Relaxed surfaces of KS9 (P21)

Miller indices refer to the conventional cell with roughly a = 6.4 Å, b = 6.5 Å, c = 26.8 Å, beta = 93.8°. A slab's termination, or an adsorbate's site, needn't be the most stable one. Unless it was free, the lattice is the bulk crystal's, which may come from another functional.

A (100) slab (8 K and 72 S atoms), relaxed in r2SCAN+rVV10 with the first 30 atoms held:
80
Lattice="6.5253 0 0 0 26.7852 0 0 0 28.4605" pbc="T T F"
S 2.562 20.498 11.984
S 4.487 12.322 12.132
S 3.555 16.414 12.129
S 4.028 8.022 12.28
S 4.167 21.682 12.622
S 2.144 5.311 12.666
S 3.809 4.07 12.808
S 2.549 14.853 13.02
S 2.933 9.548 13.131
S 2.237 19.154 13.502
S 3.83 17.858 13.574
S 3.954 13.525 13.726
K 6.339 24.396 13.926
S 3.007 24.629 13.906
S 0.36 2.767 14.15
S 3.623 22.704 14.311
K 3.076 1.075 14.534
S 6.269 0.842 14.554
S 0.691 11.946 14.735
S 0.568 7.613 14.887
S 5.5 6.317 14.958
S 6.196 15.922 15.33
S 5.811 10.618 15.441
S 0.546 21.401 15.653
S 0.904 3.788 15.838
S 5.407 20.16 15.794
S 0.765 17.449 16.181
S 0.292 9.057 16.331
S 1.225 13.149 16.329
S 5.824 4.972 16.476
S 0.298 3.179 7.592
S 6.313 1.268 8.127
K 3.095 1.74 8.153
S 0.51 12.371 8.377
S 5.501 6.879 8.455
S 0.607 8.12 8.508
S 6.196 16.429 8.959
S 0.855 4.298 9.231
S 5.73 11.017 9.206
S 0.551 21.85 9.285
S 5.413 20.639 9.449
S 0.764 17.943 9.829
S 5.772 5.442 9.903
S 1.151 13.6 9.902
S 0.308 9.482 10.019
S 6.123 14.883 10.317
S 0.015 24.907 10.657
S 5.956 19.167 10.796
K 3.383 24.655 10.756
S 0.731 23.014 10.977
S 3.983 2.914 11.121
S 3.163 1.03 11.33
K 0.026 1.172 11.268
S 2.697 6.772 11.325
S 2.886 11.087 11.765
S 6.148 14.384 16.695
S 5.96 18.699 17.135
S 6.425 24.44 17.131
K 3.288 24.299 17.193
S 0.72 22.557 17.339
S 3.994 2.456 17.483
K 0.12 0.815 17.704
S 2.693 6.303 17.664
S 3.278 0.564 17.804
S 2.86 10.587 18.144
S 3.57 15.989 18.441
S 4.027 7.528 18.631
S 4.414 11.871 18.558
S 2.509 20.028 18.558
S 2.15 4.832 19.012
S 3.814 3.621 19.176
S 4.118 21.172 19.229
S 2.468 14.453 19.255
S 2.934 9.041 19.501
S 3.87 17.35 19.952
S 2.239 18.591 20.005
S 3.773 13.099 20.084
K 6.357 23.731 20.307
S 3.05 24.203 20.334
S 3.561 22.292 20.868

A (111) slab (12 K and 108 S atoms), relaxed in r2SCAN+rVV10 with the first 54 atoms held:
120
Lattice="9.1293 0 0 -3.3784 27.3608 0 0 0 30.7194" pbc="T T F"
S 5.49 17.768 11.782
S 2.487 16.079 12.397
S 0.93 17.426 12.378
S 2.888 20.05 12.53
S 7.573 0.875 12.69
S 6.516 16.246 12.705
S 6.189 4.509 12.91
S 2.28 4.712 12.945
S -1.525 20.044 12.894
S 3.137 0.738 13.015
S 0.877 3.24 13.277
S 6.02 23.01 13.506
S 1.559 23.014 13.603
S 6.086 20.986 13.894
S 5.298 3.005 13.987
S 1.87 21.022 14.025
S 2.318 8.892 14.103
S 7.44 5.552 14.163
S 6.282 8.657 14.181
S 1.908 1.755 14.308
S 6.833 1.653 14.433
K 5.787 26.128 14.537
K 1.373 25.981 14.622
S 2.623 5.66 14.74
S 1.32 7.254 14.852
S 7.843 9.814 14.86
S 6.305 6.891 15.242
S 6.889 13.833 15.248
S 1.377 12.546 15.393
S 2.38 18.194 15.605
S 3.261 9.839 15.664
S 2.792 14.009 15.706
S 6.204 18.085 15.744
K -0.753 22.278 15.757
S 5.828 12.209 15.937
K 3.93 22.369 15.929
S 1.024 16.788 16.239
S 7.169 10.782 16.558
S 1.825 10.967 16.634
S -1.085 25.416 16.694
S 5.594 16.446 16.835
S 3.576 25.37 16.788
S 7.151 15.099 16.854
S -1.577 19.069 16.987
S -0.27 27.255 17.147
S 2.051 15.266 17.162
S 1.724 3.529 17.367
S 6.944 3.732 17.402
S 3.139 19.064 17.351
S 4.423 27.119 17.472
S 5.541 2.26 17.734
S 1.555 22.03 17.963
S 6.224 22.034 18.06
S 0.833 2.025 18.444
S 3.07 1.413 8.001
S -0.85 26.826 8.197
S 3.655 27.011 8.247
S 7.675 1.574 8.277
S 1.763 5.484 8.349
S 6.866 5.717 8.432
S 5.522 4.198 8.772
S 0.884 3.86 9.255
S 2.483 2.558 9.644
S 6.673 2.741 9.708
S 2.943 6.435 9.729
S 6.8 9.87 9.68
S 1.572 9.46 9.816
K 0.355 0.101 10.188
K 4.789 0.175 10.232
S 7.208 6.64 10.241
S 5.864 8.198 10.421
S 3.113 10.714 10.363
S 2.252 14.848 10.762
S 1.756 7.694 10.858
S 5.868 13.499 10.956
S -2.295 19.192 11.148
S 7.767 10.805 11.231
S 7.258 14.991 11.248
S 1.549 19.061 11.284
S 1.173 13.208 11.385
K 3.774 23.408 11.399
K -0.736 23.353 11.513
S 2.485 11.759 12.029
S 6.338 11.941 12.209
S -1.026 26.273 12.444
S 3.496 26.316 12.379
S 1.591 20.008 18.314
S 6.769 7.968 18.498
S -2.439 20.097 18.537
S 2.905 4.633 18.642
S 1.606 7.703 18.598
S 6.559 0.768 18.761
S 2.379 0.686 18.887
K 1.216 24.919 18.879
K 5.925 24.809 19.14
S 7.226 4.733 19.184
S 5.874 6.286 19.288
S 3.063 8.957 19.342
S 5.911 11.881 19.64
S 1.715 5.954 19.68
S 2.165 13.104 19.941
S 7.6 9.035 20.053
S 1.009 11.424 20.237
K 4.064 20.667 20.236
S 7.166 13.346 20.365
S 1.515 17.284 20.524
S 6.106 10.217 20.842
S 6.529 17.482 20.809
K -0.273 20.152 20.946
S 2.227 9.931 20.959
S 5.164 15.955 20.98
S 0.623 15.673 21.447
S 2.084 14.238 21.666
S 6.142 14.362 21.838
S 6.417 21.703 21.865
S 2.807 18.22 21.962
S 2.029 21.526 22.326
S 6.813 18.442 22.682
S 5.658 20.126 22.911
S 1.925 19.662 23.127

A (110) slab (12 K and 108 S atoms), relaxed in r2SCAN+rVV10 with the first 46 atoms held:
120
Lattice="9.1293 0 0 1.2856 26.7543 0 0 0 29.6349" pbc="T T F"
K 3.713 24.684 12.338
S 1.525 6.689 12.49
S 6.745 6.895 12.491
K 8.395 24.802 12.492
S 2.094 1.181 12.739
S 6.755 1.15 12.839
S 2.909 3.069 12.879
S 6.784 11.209 12.937
S 6.845 20.632 12.868
S 1.54 20.547 13.024
S 5.342 5.499 13.064
S 1.618 10.991 13.053
S 7.602 2.989 13.222
S 2.225 16.273 13.242
S 3.179 12.245 13.529
S 2.776 7.927 13.552
S 5.842 15.028 13.6
S 7.258 16.523 13.665
S 5.49 19.351 13.727
S 0.634 5.386 13.803
S 5.785 9.72 13.948
S 7.088 8.129 14.103
S 2.888 21.725 14.085
S 1.164 14.786 14.192
S 6.373 4.207 14.328
S 7.726 12.403 14.318
S 1.641 9.427 14.393
S 0.93 19.113 14.372
S 7.604 21.78 14.445
S 2.169 4.127 14.468
S 2.487 17.788 14.616
S 1.559 24.828 14.649
S 6.02 24.807 14.554
S 6.516 18.004 14.891
S 2.505 13.482 15.043
K 4.501 1.299 15.052
S 6.29 13.677 15.087
K 0.088 1.168 15.16
S 6.086 22.876 15.274
S 1.87 22.934 15.398
K 8.377 24.46 16.896
S 6.189 6.465 17.049
S 2.28 6.671 17.049
K 3.93 24.578 17.05
S 6.759 0.957 17.297
S 2.29 0.926 17.397
S 2.612 2.387 7.747
S 2.053 6.836 7.806
S 6.694 6.73 7.922
K 8.963 26.442 8.022
K 4.013 24.401 8.155
S 2.104 20.739 8.268
S 1.667 0.668 8.399
S 6.107 20.694 8.392
S 6.754 2.491 8.522
S 6.469 10.966 8.548
S 2.389 11.146 8.49
S 0.964 5.315 8.641
S 7.005 16.548 8.79
S 5.356 5.533 8.949
S 1.479 15.013 8.986
S 9.874 19.363 9
S 7.924 12.314 9.111
S 2.72 16.656 9.115
S 2.396 3.861 9.167
S 7.713 7.934 9.236
S 2.851 7.974 9.345
S 5.874 14.933 9.399
S 7.425 21.847 9.484
S 1.609 9.596 9.612
S 5.316 19.287 9.703
S 6.506 25.136 9.73
S 3.392 12.418 9.755
S 6.306 3.957 9.872
S 6.436 9.409 9.903
S 2.799 21.765 9.939
S 1.625 24.935 10.048
S 6.834 18.014 10.235
S 1.752 18.089 10.249
K 4.386 1.405 10.357
S 7.065 13.628 10.458
S 1.968 13.724 10.512
K 9.132 2.286 10.609
S 6.402 23.264 10.592
S 1.352 23.004 10.701
S 7.701 2.787 17.437
S 2.433 11.015 17.39
S 3.284 2.685 17.526
S 6.452 10.838 17.502
S 2.74 20.547 17.547
S 0.914 5.368 17.796
S 7.145 16.121 17.77
S 6.653 20.458 17.804
S 7.492 7.73 18.025
S 8.011 12.08 18.024
S 1.697 15.076 17.956
S 3.178 16.495 18.163
S 5.454 5.13 18.421
S 1.51 9.552 18.518
S 1.44 19.31 18.501
S 2.794 7.95 18.601
S 3.395 12.298 18.679
S 6.036 14.667 18.717
S 7.939 21.796 18.819
S 2.356 4.078 18.917
S 6.432 9.29 18.857
S 1.534 24.439 18.934
S 7.048 3.908 19.01
S 3.632 21.824 19.003
S 6.13 18.993 19.14
S 6.277 24.733 19.117
S 7.62 17.561 19.166
S 1.993 13.629 19.392
K 8.867 0.525 19.539
S 7.331 13.301 19.541
S 2.515 17.877 19.528
K 4.444 0.847 19.741
S 2.194 22.823 20.01
S 6.916 23.027 20.071
S 1.446 3.059 20.3

A (100) slab (8 K and 72 S atoms), relaxed in r2SCAN+rVV10 with the first 30 atoms held:
80
Lattice="6.5253 0 0 0 26.7852 0 0 0 28.1545" pbc="T T F"
S 0.568 8.051 11.549
S 6.196 16.361 11.992
S 5.811 11.056 12.103
S 0.546 21.839 12.315
S 0.904 4.227 12.501
S 5.407 20.598 12.457
S 0.765 17.887 12.843
S 0.292 9.495 12.993
S 1.225 13.587 12.991
S 5.824 5.41 13.138
S 6.152 14.825 13.362
S 6.409 24.874 13.75
S 5.962 19.136 13.799
K 3.264 24.738 13.806
S 0.694 22.997 14.005
S 3.957 2.912 14.15
K 0.001 1.17 14.349
S 3.147 1.035 14.405
S 2.699 6.773 14.356
S 2.89 11.084 14.792
S 2.562 20.498 15.016
S 4.487 12.322 15.163
S 3.555 16.414 15.161
S 4.028 8.022 15.312
S 2.144 5.311 15.698
S 4.167 21.682 15.654
S 3.809 4.07 15.84
S 2.549 14.853 16.052
S 2.933 9.548 16.163
S 3.83 17.858 16.606
S 3.679 3.356 7.558
K 6.322 1.684 7.911
S 3.034 1.452 7.972
S 2.689 7.313 8.067
S 2.758 11.589 8.474
S 4.394 12.803 8.715
S 3.428 16.868 8.748
S 2.598 21.078 8.695
S 3.995 8.585 9.027
S 3.861 4.508 9.266
S 2.227 5.794 9.371
S 4.248 22.108 9.404
S 2.518 15.319 9.75
S 2.875 10.091 9.879
S 3.797 18.348 10.139
S 2.214 19.652 10.142
S 3.992 14.014 10.34
S 3.257 25.198 10.393
K 0.042 24.806 10.604
S 0.417 3.21 10.797
S 3.701 23.289 10.988
K 3.104 1.543 11.138
S 6.273 1.292 11.164
S 0.684 12.389 11.398
S 5.495 6.759 11.627
S 2.232 19.15 16.527
S 3.947 13.52 16.756
K 6.367 24.366 17.017
S 3.011 24.617 16.991
S 0.438 2.62 17.167
S 3.68 22.698 17.358
K 3.305 1.103 17.55
S 6.519 0.711 17.761
S 0.73 11.895 17.815
S 5.477 6.256 18.013
S 0.534 7.561 18.016
S 6.138 15.818 18.276
S 5.78 10.59 18.404
S 0.985 3.801 18.751
S 5.489 20.115 18.784
S 0.598 21.4 18.889
S 0.732 17.324 19.127
S 0.165 9.041 19.406
S 1.131 13.106 19.439
S 5.86 4.831 19.459
S 6.02 14.32 19.68
S 5.951 18.596 20.088
K 3.059 24.225 20.243
S 6.296 24.457 20.182
S 0.417 22.553 20.597

A (21-3) slab (20 K and 180 S atoms), relaxed in r2SCAN+rVV10 with the first 127 atoms held:
200
Lattice="14.5286 0 0 3.8635 27.6114 0 0 0 33.994" pbc="T T F"
S 13.472 22.898 12.417
S 3.872 11.682 13.016
S 7.292 13.249 12.977
S 13.813 5.868 13.122
K 6.739 24.56 13.128
S 14.26 24.677 13.097
S 12.816 2.107 13.295
S 3.273 4.615 13.33
S 4.647 15.747 13.313
S 15.378 20.241 13.258
S 12.11 8.726 13.367
S 9.036 10.474 13.436
S 8.904 14.46 13.392
S 2.811 0.064 13.527
S 1.678 3.293 13.532
S 3.337 17.324 13.529
K 10.157 0.311 13.598
S 13.693 21.374 13.766
S 5.28 19.995 13.899
S 17.575 22.526 14.099
S 13.452 10.061 14.181
S 7.476 11.582 14.185
S 9.102 18.721 14.187
S 6.954 4.276 14.327
S 12.452 6.902 14.263
S 12.707 13.971 14.427
S 7.601 17.335 14.401
K 11.251 24.093 14.425
S 2.488 8.688 14.588
S 3.942 24.324 14.555
S 2.252 1.683 14.672
S 11.136 27.353 14.866
S 11.397 12.51 15.037
S 8.438 15.572 15.063
S 3.885 20.949 15.113
K 18.195 27.414 15.054
S 5.757 2.788 15.184
S 3.408 5.55 15.162
S 7.61 22.176 15.192
S 1.832 6.869 15.302
S 12.817 18.215 15.315
S 12.539 10.961 15.792
S 15.959 12.527 15.752
S 7.951 5.146 15.897
K 15.406 23.838 15.903
S 8.399 23.955 15.873
S 9.517 19.519 16.033
S 6.955 1.385 16.07
S 11.94 3.893 16.106
S 6.249 8.005 16.142
S 13.314 15.025 16.088
S 3.175 9.752 16.211
S 3.043 13.738 16.168
S 10.346 2.571 16.307
S 12.005 16.602 16.304
S 15.341 26.954 16.302
K 8.159 27.201 16.373
S 7.831 20.653 16.541
S 13.947 19.273 16.674
S 11.713 21.804 16.875
S 6.591 6.181 17.038
S 7.59 9.339 16.956
S 1.614 10.86 16.96
S 3.241 17.999 16.962
S 1.093 3.555 17.102
S 6.845 13.249 17.203
S 16.268 16.613 17.176
K 5.39 23.371 17.2
S 12.609 23.602 17.331
S 10.919 0.961 17.447
S 11.156 7.966 17.363
S 5.274 26.632 17.641
S 5.536 11.788 17.813
S 2.576 14.85 17.838
K 12.334 26.692 17.829
S 12.075 4.828 17.937
S 12.552 20.227 17.888
S 14.424 2.066 17.959
S 16.277 21.454 17.967
S 10.5 6.147 18.078
S 6.955 17.493 18.09
S 10.098 11.805 18.528
S 6.677 10.239 18.567
S 17.066 23.233 18.648
S 2.09 4.424 18.672
K 9.544 23.116 18.678
S 1.093 0.663 18.845
S 3.655 18.797 18.808
S 6.079 3.171 18.881
S 14.916 7.283 18.917
S 11.71 13.016 18.943
S 7.453 14.303 18.863
S 11.842 9.03 18.987
S 4.484 1.849 19.082
S 6.143 15.88 19.08
S 9.48 26.232 19.077
K 16.826 26.479 19.148
S 16.498 19.931 19.316
S 8.086 18.551 19.45
S 5.852 21.082 19.65
S 1.729 8.617 19.731
S 10.281 10.138 19.736
S 11.908 17.277 19.737
S 15.258 5.459 19.813
S 9.76 2.833 19.877
S 15.513 12.527 19.978
S 10.406 15.891 19.951
K 14.057 22.649 19.975
S 5.294 7.245 20.139
S 6.748 22.88 20.106
S 5.058 0.239 20.222
S 13.942 25.91 20.416
S 14.203 11.066 20.588
S 11.244 14.128 20.613
K 6.473 25.97 20.604
S 8.562 1.344 20.734
S 6.213 4.106 20.712
S 6.69 19.505 20.664
S 10.416 20.732 20.742
S 4.638 5.425 20.853
S 15.622 16.771 20.865
S 15.345 9.517 21.342
S 4.237 11.083 21.303
S 11.205 22.511 21.423
K 3.683 22.394 21.453
S 12.322 18.076 21.583
S 9.054 6.561 21.692
S 14.999 6.009 7.826
S 13.296 4.862 7.911
S 13.769 1.434 8.042
S 4.209 5.665 8.775
S 14.195 10.062 9.046
S 13.626 3.169 9.086
S 4.215 1.112 9.498
K 10.975 1.783 9.464
S 15.111 6.931 9.676
S 3.008 4.303 9.8
S 13.544 8.253 9.786
S 13.321 14.02 10.205
S 5.286 6.606 10.257
K 1.291 1.454 10.513
S 4.131 2.799 10.623
S 9.166 5.286 10.552
S 3.467 9.399 10.619
S 14.922 11.149 10.637
S 7.613 3.936 10.757
S 14.873 15.23 10.8
S 8.538 0.602 10.9
S 4.76 10.811 11.377
S 13.394 12.321 11.369
S 14.928 19.42 11.428
S 3.964 7.588 11.478
S 12.84 4.981 11.554
S 4.03 14.685 11.663
S 13.417 18.057 11.694
K 16.904 25.037 11.717
S 8.357 9.352 11.847
S 8.234 2.341 11.939
S 13.065 0.493 12.03
K 5.689 0.705 12.245
S 2.717 13.238 12.294
S 11.626 3.539 12.449
S 9.339 6.227 12.389
S 14.255 16.329 12.427
S 4.147 18.937 12.542
S 7.757 7.524 12.589
S 10.766 3.711 21.439
S 5.87 12.301 21.628
S 16.151 13.574 21.637
S 13.604 27.532 21.642
S 6.019 8.322 21.737
K 11.198 25.513 21.769
S 14.874 15.167 21.916
S 16.838 17.847 22.142
S 10.647 19.217 22.093
S 10.498 7.901 22.296
S 14.625 20.388 22.301
S 4.478 9.432 22.516
S 9.432 4.757 22.6
S 6.133 16.576 22.556
S 9.708 11.945 22.743
S 4.666 15.163 22.827
S 15.318 22.233 22.841
K 8.076 21.195 23.124
S 4.81 20.292 23.287
S 5.545 13.367 23.357
S 15.51 18.848 23.366
S 8.576 10.375 23.454
S 9.622 16.183 23.812
S 9.853 8.855 24.003
S 5.342 22.071 24.122
S 10.481 12.997 24.339
S 6.443 17.581 24.341
K 12.55 21.289 24.333
S 4.739 18.718 24.626
S 9.152 14.481 24.87
S 11.007 17.264 24.887
S 9.851 21.545 25.65
S 8.859 19.793 25.95
S 10.045 18.23 26.493

A (211) slab (20 K and 180 S atoms), relaxed in r2SCAN+rVV10 with the first 120 atoms held:
200
Lattice="14.5286 0 0 -5.0536 27.1014 0 0 0 33.4221" pbc="T T F"
S 7.272 2.64 12.477
S 0.282 19.567 12.539
S 0.829 23.522 12.499
K -0.197 2.772 12.624
S 10.346 5.811 12.633
S 6.046 21.11 12.566
S 10.281 14.118 12.662
S 10.5 9.799 12.784
S 6.955 4.632 12.903
S 1.093 7.034 12.956
S 1.592 18.039 12.987
S 0.387 11.178 13.085
S -0.326 15.314 13.059
S 12.075 8.538 13.196
S 1.729 12.729 13.281
S 4.545 19.933 13.329
K 2.334 26.586 13.41
S -4.975 26.851 13.435
S 5.849 16.897 13.587
S 4.237 15.623 13.704
S 9.761 21.111 13.802
S 8.657 25.024 13.755
K 4.295 3.118 13.915
S 6.461 22.594 13.923
S 4.776 23.836 13.923
S 11.478 2.863 13.951
S 2.09 8.47 14.032
S 5.294 11.644 14.214
S 10.919 4.809 14.332
S -0.105 6.027 14.347
S 0.816 14.21 14.381
S 0.73 9.881 14.649
S -3.637 22.633 14.609
S 6.079 7.413 14.735
S 9.651 16.876 14.731
S 5.382 18.596 14.655
S -0.518 27.054 14.788
S -1.307 25.152 14.895
K 6.489 26.959 14.863
S 1.411 3.118 15.305
S 5.981 13.279 15.26
S 9.496 24 15.326
S 8.949 20.045 15.366
S 0.185 21.589 15.394
K 8.471 3.25 15.452
S 4.484 6.289 15.461
S 4.42 14.596 15.489
S 4.638 10.277 15.611
S 1.093 5.11 15.73
S 9.76 7.512 15.783
S 10.259 18.517 15.814
S 9.054 11.657 15.912
S 8.341 15.792 15.886
S 6.213 9.016 16.023
S 10.396 13.208 16.108
S -1.316 20.411 16.157
K -3.527 27.064 16.238
S 8.746 0.227 16.262
S -0.013 17.375 16.414
S -1.625 16.101 16.531
S 3.899 21.589 16.63
S 2.796 25.502 16.583
K 12.962 3.596 16.742
S 5.617 3.342 16.779
S 0.599 23.073 16.751
S -1.086 24.315 16.75
S 10.757 8.949 16.859
S -0.567 12.122 17.042
S 5.058 5.287 17.16
S 8.562 6.505 17.174
S 9.483 14.688 17.209
S 5.03 23.111 17.437
S 9.397 10.36 17.477
S -0.479 19.074 17.483
S 13.202 0.43 17.615
S 0.217 7.891 17.563
S 3.79 17.354 17.559
K 5.681 0.336 17.691
S 7.36 25.63 17.723
S 10.078 3.596 18.132
S 0.119 13.757 18.087
S 3.087 20.523 18.193
S 8.852 22.067 18.221
S 3.635 24.478 18.154
K 2.609 3.728 18.279
S 13.151 6.767 18.288
S -1.441 15.074 18.316
S -1.223 10.755 18.438
S 9.76 5.588 18.558
S 3.899 7.99 18.611
S 4.397 18.995 18.642
S 3.193 12.135 18.739
S 2.48 16.271 18.714
S 0.352 9.494 18.85
S 4.534 13.686 18.936
S 7.351 20.889 18.984
K 10.193 0.441 19.065
S 2.884 0.706 19.09
S 8.654 17.853 19.242
S 7.042 16.579 19.359
S -3.065 25.98 19.41
S -1.962 22.067 19.457
S -0.245 3.82 19.606
K 7.101 4.074 19.569
S 9.267 23.551 19.578
S 7.581 24.793 19.578
S 4.896 9.427 19.687
S 8.1 12.6 19.869
S -0.804 5.765 19.987
S 2.701 6.983 20.002
S 3.622 15.166 20.036
S 3.535 10.838 20.304
S 8.188 19.552 20.31
S -0.831 23.589 20.264
S 7.341 0.909 20.442
S 8.885 8.369 20.39
S -2.072 17.832 20.386
K 14.348 0.814 20.518
S 1.499 26.108 20.55
S 8.786 14.235 20.914
S 6.027 26.03 7.869
S 6.04 20.183 8.087
K -1.45 24.115 8.201
S 4.98 24.363 8.394
S 7.242 21.765 8.607
S 6.751 16.037 9.051
S -4.44 24.073 9.245
S -3.679 25.973 9.161
K 8.692 0.143 9.488
S -2.722 20.508 9.554
S 6.022 23.113 9.66
S 5.642 19.085 9.784
S 6.673 6.521 10.127
S 7.181 17.751 10.106
S 6.152 10.76 10.236
S 5.489 14.874 10.178
S 7.528 12.28 10.424
S 10.278 19.471 10.425
K 7.766 25.794 10.467
S 0.724 26.466 10.633
S -2.213 22.07 10.824
S 0.13 24.523 10.824
S 10.111 15.192 10.905
S -2.844 16.517 10.874
S 1.139 20.649 11.006
S -3.971 23.168 11.047
S 7.775 7.962 11.086
S 11.152 11.156 11.38
S 6.637 13.787 11.505
S 5.626 5.563 11.666
S 6.482 9.413 11.764
S 11.931 6.93 11.914
S 0.989 16.396 11.906
S 11.099 18.233 11.851
S 2.253 22.158 11.855
K -2.241 26.116 11.994
S 4.567 24.729 12.077
S 5.234 26.679 12.101
S 11.841 12.801 12.406
S 4.194 4.083 20.796
S 7.233 7.224 21.043
S -2.73 21.005 21.045
S 3.227 22.566 21.041
S -2.215 24.954 20.98
K 11.158 4.571 21.116
S 7.227 15.552 21.142
S 7.439 11.232 21.264
S 3.899 6.036 21.368
S -1.414 19.473 21.446
S 12.744 8.444 21.6
S 11.952 12.514 21.643
S -1.22 14.063 21.601
S 11.29 16.694 21.638
S 9.001 9.956 21.691
S 1.793 21.38 21.908
S 3.07 18.318 22.082
S 1.445 17.078 22.304
S 3.597 24.143 22.318
S 1.818 25.237 22.353
S 8.363 4.309 22.488
S -0.696 9.912 22.549
K 1.261 4.818 22.607
S 2.418 13.029 22.739
S 7.554 6.2 22.773
S -1.946 15.575 22.79
K 5.711 2.618 23
S 11.672 7.494 23.111
S -2.053 11.303 23.221
S 2.712 20.027 23.169
S 3.336 8.81 23.359
S 12.776 4.317 23.74
S 3.24 14.663 23.685
S 1.74 16.016 24.052
S 1.871 11.684 24.202
S 12.878 6.291 24.293
S 2.034 7.443 24.351
S 3.668 4.466 24.527
S 3.486 10.447 24.573
K 9.994 5.258 24.929
S 3.021 6.105 25.54

A (22-3) slab (20 K and 180 S atoms), relaxed in r2SCAN+rVV10 with the first 91 atoms held:
200
Lattice="9.1293 0 0 -1.6951 54.577 0 0 0 30.1815" pbc="T T F"
S 1.54 21.69 12.421
S 6.02 26.197 12.835
S 1.559 26.241 12.922
K 5.197 53.274 12.955
S 7.475 34.966 13.142
S 3.566 35.166 13.091
K 0.75 53.427 13.075
S 2.888 23.096 13.153
S 1.709 5.272 13.309
S 5.49 20.708 13.402
S 6.634 5.23 13.464
S 7.604 23.24 13.488
S 4.547 40.956 13.48
S 2.225 17.606 13.704
S 2.606 38.265 13.794
S -0.403 36.43 13.86
S -0.674 42.182 13.911
S 3.111 42.381 13.905
S 6.086 24.508 14.016
S 2.162 33.958 13.996
S 7.258 17.954 14.05
S 0.93 20.639 14.085
S 1.87 24.595 14.121
S 3.908 36.764 14.343
S 7.59 38.093 14.298
S 5.842 16.49 14.361
S -0.27 31.559 14.426
S -0.8 49.484 14.483
K 8.967 2.638 14.738
S 6.784 12.628 14.676
S 2.487 19.417 14.653
S 6.583 34.033 14.739
S 3.025 49.441 14.655
S 1.618 12.446 14.843
S 8.044 29.695 14.763
S 4.423 31.567 14.778
K 4.553 2.538 14.875
S 6.516 19.695 14.866
S 3.576 29.691 14.867
S 3.179 13.779 14.99
S 1.164 16.405 14.996
S -1.624 53.948 15.07
K -0.753 26.448 15.189
S 3.044 53.992 15.156
S 6.745 8.34 15.326
K 3.93 26.601 15.309
S 1.525 8.14 15.377
S 4.373 50.847 15.387
S 3.194 33.023 15.543
S 6.974 48.459 15.636
S 7.726 14.13 15.715
S -1.011 32.981 15.698
S -0.041 50.991 15.722
S 3.709 45.357 15.938
S 5.785 11.439 16.028
S 2.776 9.604 16.094
S 2.505 15.356 16.146
S 6.29 15.555 16.139
S 5.342 7.132 16.23
S -0.387 45.705 16.285
S 2.414 48.39 16.32
S -1.559 52.259 16.25
S 3.355 52.346 16.355
S 1.641 11.267 16.533
S 7.088 9.938 16.577
S 7.327 44.241 16.596
S 2.909 4.733 16.66
S 2.38 22.658 16.718
S 6.204 22.615 16.89
S -0.861 40.379 16.911
S 3.971 47.168 16.888
S 2.094 2.869 16.997
S 7.602 4.741 17.012
S 0.634 7.207 16.974
K 1.322 30.389 16.973
S 6.755 2.865 17.102
K 6.037 30.289 17.11
S 3.102 40.197 17.078
S -1.129 47.446 17.1
S 4.663 41.53 17.225
S 2.648 44.156 17.23
S 1.555 27.122 17.304
S 6.224 27.166 17.391
K 0.732 54.199 17.424
K 5.414 54.352 17.543
S 7.552 24.021 17.622
S 3.01 35.891 17.611
S -0.9 36.091 17.56
S 6.373 6.197 17.778
S 0.081 41.881 17.949
S 3.139 24.165 17.957
S 1.988 20.844 7.729
S 5.819 20.812 8.013
S 1.439 25.331 8.571
S 7.216 22.185 8.664
S 6.073 25.457 8.66
S 0.604 19.763 8.809
S 2.745 22.216 9.091
S 6.6 16.799 9.262
S 2.483 17.095 9.579
S 1.283 23.578 9.582
S 5.225 19.79 9.706
S 6.262 23.717 9.691
S 1.141 15.556 9.843
S 3.565 48.675 10.065
S 2.075 11.751 10.214
K 8.73 1.433 10.33
K 4.117 1.496 10.323
S 6.786 18.576 10.284
S 1.593 18.803 10.323
S 7.404 48.59 10.276
S 5.969 11.477 10.442
S 7.503 12.85 10.475
S 5.526 15.516 10.459
K 3.713 25.186 10.625
K -0.757 25.547 10.738
S 3.04 53.196 10.679
S -1.509 53.191 10.787
S 6.057 7.232 10.913
S 2.14 7.497 10.925
S -0.363 49.979 10.964
S 2.204 47.575 11.156
S 3.004 13.241 11.274
S 4.301 50.109 11.369
S -0.98 44.53 11.54
S 1.057 10.572 11.556
S 6.848 14.441 11.616
S 1.548 14.662 11.648
S 7.281 8.694 11.677
S 0.726 6.26 11.767
S 4.029 44.836 11.835
S 2.845 51.491 11.787
S 6.792 47.535 11.942
S -1.35 51.511 11.933
S 6.111 10.32 12.14
S 2.668 43.318 12.126
S 7.383 3.819 12.191
S 2.38 9.118 12.17
S 6.826 21.757 12.239
S 1.869 1.958 12.383
S 6.429 1.979 12.351
S 3.598 39.458 12.443
S 2.864 3.777 12.504
S 5.123 6.288 12.477
S -0.777 46.326 12.527
S 7.544 39.275 12.613
S 3.212 46.561 12.627
K 5.793 29.262 12.686
S -0.026 40.612 12.734
K 1.345 29.263 12.775
S 7.11 43.26 12.782
S 2.185 6.167 17.918
S 1.056 21.576 17.861
S 6.883 18.38 18.06
S 4.271 37.351 18.319
S 7.244 39.2 18.259
S 2.828 18.798 18.438
S 6.876 34.795 18.419
S 3.986 43.104 18.377
S 7.771 43.299 18.367
S 5.645 21.474 18.518
S 1.655 25.455 18.53
S 6.563 25.524 18.61
S 1.404 17.332 18.701
S 4.388 32.328 18.824
S -0.63 37.676 18.846
S 3.145 39.02 18.764
S 7.18 20.186 19.015
S 2.402 13.406 19.088
S 3.45 30.536 19.169
S 8.177 30.575 19.212
S 2.219 34.882 19.22
S 6.348 13.068 19.323
S 5.771 17.172 19.311
S 2.1 20.524 19.288
K 3.876 27.601 19.419
S 0.01 32.379 19.382
K 0.175 4.061 19.544
S 7.813 14.51 19.525
K -0.548 27.712 19.604
K 4.488 4.518 19.789
S 6.678 8.825 20.002
S 2.505 9.122 19.987
S 7.865 33.843 19.997
S 3.794 33.814 20.072
S 3.221 14.946 20.179
S 1.266 12.216 20.33
S 7.031 16.12 20.549
S 1.756 16.367 20.483
S 1.035 7.851 20.727
S 7.48 10.401 21.05
S 6.165 11.994 21.073
S 5.487 7.652 21.227
S 2.503 10.796 21.173
S 6.884 3.539 21.372
S 2.239 3.772 21.747
S 7.854 5.216 22.013
S 3.021 5.539 22.376
S 1.654 7.053 22.553
S 6.616 6.678 22.701
